Relaxed structures: F-43m ZnS(110) on I4mm BaSrTi2O6(100) [perovskite (110)]

2 cells of ZnS(110) on 1 of BaSrTi2O6(100), with [001] along [010]; the film is strained by +4.4% and +3.9% in the plane and −2.5% along its normal. The learned potential PET-MAD placed the film on the substrate, for up to three pairs of terminations. DFT then relaxed up to 6 Å on each side of the interface, with the rest of the substrate held and the rest of the film rigid, and the same atoms of each slab alone.

The strained slab of F-43m ZnS(110) alone (20 S and 20 Zn atoms), relaxed in r2SCAN+rVV10:
40
Lattice="5.5771 0 0 0 7.928 0 0 0 30.24" pbc="T T F"
S 4.905 3.899 6.731
S 4.905 7.863 6.731
Zn 0.337 1.918 7.25
Zn 0.337 5.882 7.25
S 2.172 1.916 8.642
Zn 3.507 3.898 8.577
S 2.171 5.88 8.642
Zn 3.507 7.862 8.577
Zn 0.72 1.913 10.517
S 4.948 3.895 10.484
Zn 0.719 5.877 10.517
S 4.948 7.859 10.484
S 2.179 1.91 12.345
Zn 3.519 3.892 12.345
S 2.179 5.874 12.345
Zn 3.519 7.856 12.345
Zn 0.731 1.91 14.196
S 4.967 3.892 14.195
Zn 0.731 5.874 14.196
S 4.967 7.856 14.195
S 2.179 1.91 16.046
Zn 3.519 3.892 16.047
S 2.179 5.874 16.046
Zn 3.519 7.856 16.047
Zn 0.731 1.91 17.897
S 4.967 3.892 17.897
Zn 0.731 5.874 17.897
S 4.967 7.856 17.897
Zn 3.51 3.899 19.723
Zn 3.51 7.863 19.723
S 2.163 1.917 19.759
S 2.163 5.881 19.759
S 4.964 3.904 21.601
S 4.964 7.868 21.601
Zn 0.72 1.923 21.664
Zn 0.72 5.886 21.664
Zn 3.128 3.909 22.99
Zn 3.128 7.873 22.99
S 2.123 1.927 23.509
S 2.123 5.891 23.509
